Relaxed surfaces of NbVB2 (Amm2)

Miller indices refer to the conventional cell with roughly a = 3.1 Å, b = 3.2 Å, c = 8.4 Å. A slab's termination, or an adsorbate's site, needn't be the most stable one. Unless it was free, the lattice is the bulk crystal's, which may come from another functional.

A (001) slab (8 B, 4 Nb and 4 V atoms), relaxed in r2SCAN with the first 6 atoms held:
16
Lattice="3.0662 0 0 0 3.178 0 0 0 29.8783" pbc="T T F"
B 0 0 12.269
B 1.533 0 13.253
Nb 0 1.589 14.062
V 1.533 0 15.816
B 0 1.589 16.482
B 1.533 1.589 17.466
V 1.533 0 7.475
B 0 1.589 8.021
B 1.533 1.589 9.004
Nb 0 0 9.83
V 1.533 1.589 11.618
Nb 0 0 18.266
V 1.533 1.589 20.042
B 0 0 20.72
B 1.533 0 21.638
Nb 0 1.589 22.477

A (111) slab (14 B, 7 Nb and 7 V atoms), relaxed in r2SCAN with the first 12 atoms held:
28
Lattice="4.416 0 0 -1.1435 4.355 0 0 0 28.4056" pbc="T T F"
B 3.51 3.107 11.659
Nb 1.302 3.89 11.864
V 0.237 1.231 12.308
B 2.445 1.875 12.477
B 1.381 2.548 13.794
Nb -0.827 3.331 13.999
V 2.524 0.672 14.443
B 0.316 1.316 14.612
B 3.668 1.989 15.928
Nb 1.46 2.772 16.133
V 0.395 0.113 16.578
B 2.603 0.757 16.746
B -1.036 4.258 7.461
Nb 2.287 0.62 7.551
V 0.095 2.32 8.138
B 2.291 2.984 8.102
B 1.228 3.675 9.506
Nb 0.161 0.091 9.733
V 2.364 1.784 10.151
B 0.163 2.438 10.356
B 1.54 1.436 18.078
Nb 3.747 2.206 18.29
V 1.536 3.907 18.683
B 0.472 0.21 18.871
B 3.821 0.864 20.332
Nb 1.608 1.647 20.398
V -0.577 3.384 20.719
B 1.599 3.948 20.904

A (013) slab (14 B, 7 Nb and 7 V atoms), relaxed in r2SCAN with the first 10 atoms held:
28
Lattice="3.0662 0 0 0 6.3618 0 0 0 28.145" pbc="T T F"
Nb 0 6.314 11.891
V 1.533 3.962 12.153
B 1.533 1.679 12.337
B 0 4.712 13.704
Nb 0 2.334 13.995
V 1.533 6.344 14.257
B 1.533 4.06 14.441
B 0 0.732 15.808
Nb 0 4.715 16.1
V 1.533 2.363 16.362
B 0 4.03 7.498
Nb 0 1.583 7.685
B 1.533 3.343 7.862
V 1.533 5.593 8.011
B 0 6.332 9.493
Nb 0 3.939 9.792
V 1.533 1.587 10.015
B 1.533 5.659 10.233
B 0 2.322 11.602
B 1.533 0.086 16.545
B 0 3.117 17.944
Nb 0 0.732 18.223
V 1.533 4.724 18.422
B 1.533 2.461 18.672
B 0 5.5 20.123
Nb 0 3.126 20.335
V 1.533 0.738 20.427
B 1.533 4.878 20.608

A (113) slab (14 B, 7 Nb and 7 V atoms), relaxed in r2SCAN with the first 12 atoms held:
28
Lattice="4.416 0 0 0.9855 5.3577 0 0 0 25.8427" pbc="T T F"
V 3.51 2.269 10.86
B 2.366 4.248 11.012
B 1.302 2.792 11.272
Nb 4.574 4.884 11.512
V 1.381 0.906 12.595
B 4.653 2.885 12.747
B 3.589 1.429 13.007
Nb 2.445 3.521 13.247
V 4.653 4.9 14.331
B 2.524 1.522 14.483
B 1.46 0.066 14.742
Nb 4.732 2.158 14.982
V 3.295 5.053 7.536
B 1.228 1.6 7.659
B 0.157 0.229 7.851
Nb 3.422 2.258 8.057
V 1.243 3.649 9.07
B 3.518 0.292 9.304
B 3.434 4.157 9.533
Nb 1.31 0.894 9.835
V 2.513 3.551 15.994
B 0.393 0.157 16.241
B 4.727 4.064 16.448
Nb 2.586 0.776 16.786
V 4.817 2.215 17.634
B 3.662 4.057 17.94
B 2.576 2.734 18.066
Nb 1.462 4.716 18.388
